Relaxed point defects in AsMgLi (F-43m)

Each is one defect in a periodic cell, named by the atoms that it adds and removes. Nearby atoms may have rearranged, and its site needn't be the most stable one. Unless it was free, the lattice is the bulk crystal's, which may come from another functional.

Ge in place of one As atom (As15GeLi16Mg16, charge +1, atomic moments summing to 0.9 μB), relaxed in r2SCAN+rVV10:
48
Lattice="-6.1479 6.1479 -6.1479 6.1479 6.1479 -6.1479 -6.1479 -6.1479 -6.1479" pbc="T T T"
Li -10.675 1.551 -13.843
Mg -4.618 4.624 -13.837
Li -1.53 4.614 -13.822
Li -4.618 7.668 -13.83
Mg -1.532 7.683 -13.819
As -9.195 3.084 -12.303
As -3.098 3.078 -12.294
As -6.149 6.145 -12.298
Li -7.675 1.541 -10.755
Mg -4.619 1.541 -10.755
Li -4.62 4.621 -10.769
Mg -1.531 4.606 -10.777
Mg -4.62 7.666 -10.76
Li -1.533 7.675 -10.775
Li -10.675 -1.548 -10.744
Mg -10.653 1.558 -10.738
Li -1.623 1.553 -10.743
As -0.003 3.039 -9.256
As -0.001 9.251 -9.257
As -9.195 -0.007 -9.212
As -3.098 0.002 -9.217
As -6.149 3.103 -9.192
As -3.053 6.149 -9.231
As 3.045 6.14 -9.236
Mg -4.618 -1.541 -7.672
Li -1.53 -1.526 -7.681
Li -4.62 1.527 -7.675
Mg -1.531 1.519 -7.689
Mg -4.506 4.573 -7.722
Li -1.528 4.603 -7.693
Mg 1.528 4.6 -7.696
Li 4.527 4.601 -7.694
Mg -1.531 7.691 -7.693
Li 1.525 7.686 -7.695
Mg 4.503 7.706 -7.721
As -6.149 -0.003 -6.15
As 3.045 3.059 -6.155
As -0.001 6.145 -6.15
As -3.053 3.064 -6.146
Ge 6.147 6.148 -6.147
Li -4.618 -1.535 -4.628
Mg -1.532 -1.524 -4.612
Mg -4.62 1.535 -4.629
Li -1.533 1.52 -4.62
Mg -1.531 4.602 -4.604
Li 1.525 4.601 -4.609
Mg 4.503 4.575 -4.59
As -0.001 3.038 -3.044

Ge in place of one As atom (As15GeLi16Mg16, atomic moments summing to 0.5 μB), relaxed in r2SCAN+rVV10:
48
Lattice="-6.1479 6.1479 -6.1479 6.1479 6.1479 -6.1479 -6.1479 -6.1479 -6.1479" pbc="T T T"
Mg -7.681 1.542 -13.831
Li -4.611 1.541 -13.832
Mg -1.565 1.575 -13.799
Li -7.673 4.615 -13.845
Mg -4.623 4.618 -13.844
Li -4.621 7.669 -13.845
Mg -1.543 7.677 -13.832
As -3.111 3.111 -12.293
As -6.149 6.145 -12.298
As -3.112 9.177 -12.305
Li -7.687 1.544 -10.764
Mg -4.614 1.543 -10.764
Mg -10.711 1.567 -10.806
Li -1.586 1.564 -10.789
Li -4.624 4.619 -10.751
Mg -1.544 4.612 -10.764
Li -1.542 7.668 -10.76
Mg -1.562 10.703 -10.801
As -6.148 -3.072 -9.218
As -9.224 -0.001 -9.239
As -3.067 -0.003 -9.247
As -6.149 3.082 -9.203
As -0.002 3.06 -9.246
As -3.083 6.144 -9.201
As 3.073 6.146 -9.211
As 0 9.215 -9.23
Li -4.588 -4.581 -7.66
Li -7.689 -1.528 -7.688
Mg -4.608 -1.536 -7.69
Li -4.608 1.52 -7.686
Mg -1.527 1.519 -7.695
Li -1.538 4.597 -7.684
Mg 1.533 4.599 -7.688
Li 4.561 4.592 -7.655
Mg -4.564 4.562 -7.642
As -3.038 -3.036 -6.155
As -6.149 -0.003 -6.15
As -0.001 6.145 -6.15
Ge 6.138 6.149 -6.151
As -3.039 3.031 -6.144
Li -4.608 -1.528 -4.618
Mg -1.529 -1.524 -4.604
Mg -4.61 1.53 -4.612
Li -1.528 1.526 -4.603
Mg 1.523 1.524 -4.604
Li -4.588 4.587 -4.64
Mg -1.534 4.602 -4.615
Li 1.537 4.599 -4.62

Ge in place of one As atom (As15GeLi16Mg16, charge +2, atomic moments summing to 1.4 μB), relaxed in r2SCAN+rVV10:
48
Lattice="-6.1479 6.1479 -6.1479 6.1479 6.1479 -6.1479 -6.1479 -6.1479 -6.1479" pbc="T T T"
Li -7.67 4.616 -13.812
Mg -4.619 4.62 -13.824
Mg -1.532 7.669 -13.825
As -3.07 3.068 -12.292
As -6.149 6.145 -12.298
As -3.069 9.223 -12.303
Li -7.688 1.53 -10.765
Mg -4.607 1.527 -10.769
Li -4.629 4.617 -10.783
Mg -1.531 4.619 -10.773
Li 1.52 4.633 -10.77
Mg -4.619 7.671 -10.773
Li -1.523 7.66 -10.77
Li -1.608 1.603 -10.692
Mg 1.624 1.637 -10.658
Mg -1.626 10.654 -10.659
As -9.229 -0.009 -9.228
As -3.07 0.004 -9.228
As -6.16 3.066 -9.229
As -0.015 3.076 -9.22
As -3.08 6.15 -9.221
As 0.011 9.215 -9.219
Mg -4.525 4.506 -7.789
Li -4.54 7.753 -7.758
Li -7.67 -1.516 -7.679
Mg -4.619 -1.528 -7.676
Li -4.629 1.513 -7.679
Mg -1.531 1.522 -7.677
Li 1.52 1.526 -7.663
Li -1.541 4.614 -7.681
Mg 1.54 4.614 -7.682
Mg -1.543 7.675 -7.681
Li 1.538 7.677 -7.682
As -3.082 -3.081 -6.157
As -6.149 -0.003 -6.15
Ge -6.149 6.142 -6.153
As -0.001 6.145 -6.15
As -3.08 3.075 -6.145
Mg -1.532 -1.529 -4.626
Mg -4.619 1.522 -4.625
Li -1.523 1.525 -4.636
Mg -1.543 4.614 -4.621
Li 1.538 4.613 -4.618
Li -4.54 4.537 -4.542
As -3.069 -0.008 -3.072
As 0.011 3.076 -3.081
Li -1.612 -1.612 -1.612
Mg -1.626 1.637 -1.642

Ge in place of one As atom (As35GeLi36Mg36, charge -1), relaxed in r2SCAN+rVV10:
108
Lattice="0 -6.1479 12.2958 12.2958 0 6.1479 -6.1479 12.2958 0" pbc="T T T"
Ge 0.002 -0.001 0.001
Mg 1.507 1.503 1.504
Mg -1.537 4.596 1.54
Li -1.533 7.676 1.533
Li -4.636 10.784 1.513
As 3.095 0.001 3.091
As 0.005 3.09 3.089
As -3.074 6.146 3.079
As 3.076 6.148 3.075
As 0.002 9.217 3.073
Mg 1.543 -1.54 4.597
Mg -1.537 1.54 4.595
Li 1.544 1.542 4.594
Mg 4.623 1.531 4.615
Li 7.702 1.543 4.609
Li -1.532 4.612 4.613
Mg 1.535 4.614 4.611
Li 4.613 4.618 4.611
Li -4.614 7.682 4.62
Mg -1.537 7.684 4.611
Li 1.538 7.684 4.615
Mg 4.607 7.699 4.61
Li -1.526 10.763 4.614
Mg 1.552 10.754 4.609
As 0.004 0.006 6.135
As -3.072 3.072 6.147
As 3.081 3.077 6.15
As 9.207 3.093 6.147
As 0.001 6.147 6.149
As -3.069 9.222 6.149
As 6.164 0.001 6.155
As 6.143 6.16 6.151
As 3.058 9.206 6.152
Li 1.535 -1.534 7.677
Mg 4.62 -1.539 7.684
Li 7.703 -1.539 7.69
Li -1.536 1.537 7.678
Mg 1.539 1.535 7.677
Li 4.621 1.539 7.685
Mg 7.704 1.539 7.689
Li 10.789 1.512 7.657
Mg -1.537 4.613 7.681
Li 1.538 4.611 7.685
Mg 4.612 4.617 7.687
Li 7.684 4.62 7.682
Mg -4.608 7.685 7.698
Li -1.535 7.681 7.685
Mg 1.533 7.682 7.682
Li 4.607 7.702 7.691
Mg 7.687 7.697 7.69
Mg 4.645 10.79 7.652
As -0.001 -3.058 9.203
As 6.148 -3.076 9.223
As 3.079 0 9.217
As 9.21 -0.002 9.237
As 0.002 3.068 9.218
As 6.149 3.078 9.225
As -3.06 6.143 9.207
As 3.071 6.146 9.228
As 6.147 9.205 9.242
Li 10.757 -1.538 10.745
Li 1.51 -4.636 10.785
Li -1.538 -1.552 10.754
Mg 1.543 -1.555 10.754
Li 4.615 -1.537 10.763
Mg 7.683 -1.535 10.759
Mg -1.532 1.524 10.763
Li 1.538 1.53 10.758
Mg 4.612 1.536 10.758
Li 7.687 1.534 10.761
Mg -4.643 4.64 10.792
Li -1.554 4.606 10.755
Mg 1.529 4.608 10.759
Li 4.611 4.611 10.767
Mg 7.686 4.61 10.766
Mg -1.553 7.684 10.754
Li 1.531 7.686 10.76
Mg 4.616 7.679 10.769
As 3.092 -3.06 12.296
As 9.218 -3.076 12.295
As 0.007 -0.014 12.294
As 6.149 0.001 12.294
As -3.057 3.053 12.294
As 3.069 3.07 12.295
As -0.013 6.144 12.29
As 6.147 6.14 12.31
Li 4.598 -4.608 13.835
Mg 7.675 -4.618 13.828
Li 1.543 -1.553 13.835
Mg 4.613 -1.535 13.829
Li 7.687 -1.537 13.833
Mg 10.764 -1.534 13.822
Mg 1.536 1.528 13.833
Li 4.615 1.535 13.834
Mg 7.682 1.534 13.829
Mg -1.551 4.604 13.834
Li 1.529 4.614 13.831
Mg 4.607 4.605 13.849
Li 7.688 4.606 13.85
Li 4.607 7.687 13.849
As 6.149 -3.069 15.371
As 9.224 0 15.364
As 6.149 3.056 15.356
As 3.055 6.149 15.353
Mg 10.791 -4.644 16.938
Mg 7.681 -1.528 16.911
Li 7.688 1.551 16.904
Li 4.64 4.637 16.934
